Relaxed point defects in PCuN2 (I-42d)

Each is one defect in a periodic cell, named by the atoms that it adds and removes. Nearby atoms may have rearranged, and its site needn't be the most stable one. Unless it was free, the lattice is the bulk crystal's, which may come from another functional.

Si in place of one P atom (Cu46N92P45Si, charge -1), relaxed in r2SCAN+rVV10:
184
Lattice="4.4475 -8.8951 -7.6845 -8.8951 -4.4475 -7.6845 -2.2238 6.6713 -11.5268" pbc="T T T"
Cu -6.669 -6.669 -23.057
P -4.449 -4.434 -23.044
N -5.184 -5.553 -22.086
N -8.159 -3.333 -22.084
N -3.71 -3.332 -22.075
P -4.449 -6.668 -21.132
Cu -2.216 -4.458 -21.14
Cu -6.676 -4.442 -21.117
P -8.896 -2.215 -21.133
P -4.445 -2.214 -21.122
N -5.557 -7.406 -20.167
N -3.335 -5.934 -20.171
N -5.56 -2.952 -20.165
N -1.124 -2.957 -20.193
N -7.785 -1.482 -20.167
N -3.339 -1.477 -20.159
Cu -4.45 -8.908 -19.201
P -6.673 -6.672 -19.212
P -2.219 -6.672 -19.216
Cu -4.453 -4.444 -19.211
Cu 0.018 -4.443 -19.221
P -6.674 -2.216 -19.208
P -2.216 -2.224 -19.215
Cu -8.908 0.014 -19.224
N -2.957 -7.786 -18.258
N -5.939 -5.557 -18.252
N -1.481 -5.565 -18.255
N -2.954 -3.339 -18.255
N 1.441 -3.378 -18.201
N -7.409 -3.331 -18.248
N -5.936 -1.11 -18.243
N -1.487 -1.115 -18.245
N -7.41 1.116 -18.246
Cu -4.432 -11.139 -17.285
P -2.224 -8.9 -17.296
Cu -4.448 -6.674 -17.304
P -2.215 -4.451 -17.296
P -6.672 -4.444 -17.291
Cu -8.902 -2.208 -17.294
Cu -4.441 -2.235 -17.292
Cu 0.02 -2.209 -17.308
P -6.677 0.005 -17.288
P -2.218 -0.001 -17.291
Cu -8.92 2.214 -17.289
N -3.34 -9.63 -16.341
N -5.559 -8.161 -16.335
N -1.114 -8.161 -16.334
N -7.783 -5.18 -16.331
N -3.337 -5.185 -16.341
N 1.113 -5.222 -16.293
N -5.559 -3.711 -16.331
N -1.11 -3.722 -16.328
N -7.782 -0.736 -16.322
N -3.336 -0.737 -16.335
N 1.125 -0.719 -16.32
N -10.02 0.72 -16.319
N -5.56 0.74 -16.329
N -1.111 0.737 -16.326
N -7.788 3.722 -16.322
P -4.448 -8.902 -15.37
Cu -6.674 -6.672 -15.385
Cu -2.226 -6.672 -15.368
P -0.002 -4.459 -15.366
P -4.443 -4.449 -15.375
Cu -6.677 -2.229 -15.365
Cu -2.206 -2.223 -15.383
P -8.902 0 -15.368
P -4.446 0.002 -15.374
P 0.01 0.004 -15.37
Cu -6.687 2.23 -15.378
Cu -2.221 2.224 -15.38
N -3.668 -12.19 -14.358
N -5.18 -9.995 -14.394
N -3.705 -7.782 -14.421
N 0.728 -7.79 -14.407
N -5.18 -5.561 -14.414
N -0.747 -5.564 -14.404
N -8.16 -3.338 -14.408
N -3.705 -3.334 -14.419
N 0.731 -3.34 -14.409
N -9.628 -1.113 -14.4
N -5.182 -1.111 -14.415
N -0.733 -1.109 -14.41
N -8.162 1.112 -14.405
N -3.709 1.11 -14.413
N -5.185 3.331 -14.422
N -0.729 3.337 -14.42
P -4.441 -6.675 -13.456
P -0.007 -6.676 -13.45
Cu -2.225 -4.45 -13.456
Cu -6.67 -4.446 -13.458
P -4.442 -2.222 -13.457
P 0.001 -2.224 -13.454
Cu -2.22 -0.001 -13.453
P -4.446 2.226 -13.456
Cu -2.236 4.466 -13.456
P -4.417 -11.109 -13.439
Cu -2.215 -8.893 -13.447
Cu 2.227 -4.436 -13.44
P -8.896 -2.226 -13.444
Cu -6.677 -0.009 -13.446
N -3.335 -10.345 -12.451
N -5.556 -7.415 -12.505
N -1.115 -7.407 -12.485
N -7.778 -5.939 -12.497
N -3.333 -5.938 -12.492
N 1.109 -5.932 -12.503
N -5.555 -2.954 -12.502
N -1.112 -2.959 -12.491
N -7.781 -1.491 -12.487
N -3.333 -1.485 -12.493
N 1.111 -1.49 -12.488
N -5.56 1.487 -12.498
N -1.111 1.491 -12.49
N -3.332 2.957 -12.499
Cu -4.45 -8.879 -11.515
Cu -0.02 -8.917 -11.539
P -6.66 -6.674 -11.538
P -2.225 -6.67 -11.526
P 2.211 -6.673 -11.535
Cu -4.435 -4.428 -11.548
Cu 0.005 -4.448 -11.538
P -6.666 -2.23 -11.529
P -2.221 -2.222 -11.531
Cu -4.452 0.006 -11.531
Cu 0.008 0.004 -11.527
P -2.222 2.23 -11.528
N -2.958 -7.775 -10.557
N 1.448 -7.786 -10.607
N -5.899 -5.557 -10.61
N -1.485 -5.556 -10.57
N 2.948 -5.562 -10.575
N -7.39 -3.347 -10.582
N -2.954 -3.336 -10.571
N 1.486 -3.335 -10.565
N -5.929 -1.114 -10.572
N -1.484 -1.112 -10.569
N -2.961 1.107 -10.575
N -1.493 3.325 -10.551
P 2.215 -8.867 -9.621
Cu -4.458 -6.665 -9.606
Cu 0.008 -6.67 -9.605
P -6.663 -4.477 -9.62
P 2.224 -4.453 -9.608
P -2.223 -4.449 -9.607
Cu -4.437 -2.226 -9.613
Cu 0.003 -2.224 -9.605
P -2.225 0 -9.61
Cu -4.442 2.215 -9.6
P -2.255 4.44 -9.596
N 3.294 -8.116 -8.703
N -7.742 -5.227 -8.702
N -5.549 -3.712 -8.667
N -3.334 -5.183 -8.644
N 1.113 -5.185 -8.645
N -1.11 -3.712 -8.647
N -3.335 -0.736 -8.647
N -1.111 0.734 -8.649
Cu -2.232 -6.661 -7.678
Cu 2.24 -6.687 -7.688
P -4.457 -4.446 -7.69
P 0.002 -4.45 -7.687
Cu -6.689 -2.228 -7.676
Cu -2.224 -2.23 -7.683
P -4.452 -0.004 -7.688
P -0.001 0 -7.685
Cu -2.208 2.205 -7.666
N -0.732 -5.56 -6.724
N -3.718 -3.338 -6.726
N 0.737 -3.336 -6.729
N -5.189 -1.116 -6.734
N -0.737 -1.115 -6.729
Cu 2.217 -4.456 -5.766
Cu -2.223 -4.45 -5.781
P -4.458 -2.226 -5.767
P 0.001 -2.225 -5.766
Cu -2.223 -0.002 -5.769
N -1.114 -2.961 -4.81
N -3.339 -1.493 -4.817
N -1.115 1.488 -4.804
P -2.227 -2.22 -3.849
Cu 0.002 -0.006 -3.845
N -1.506 -1.103 -2.898
Si 0 0 -0.003
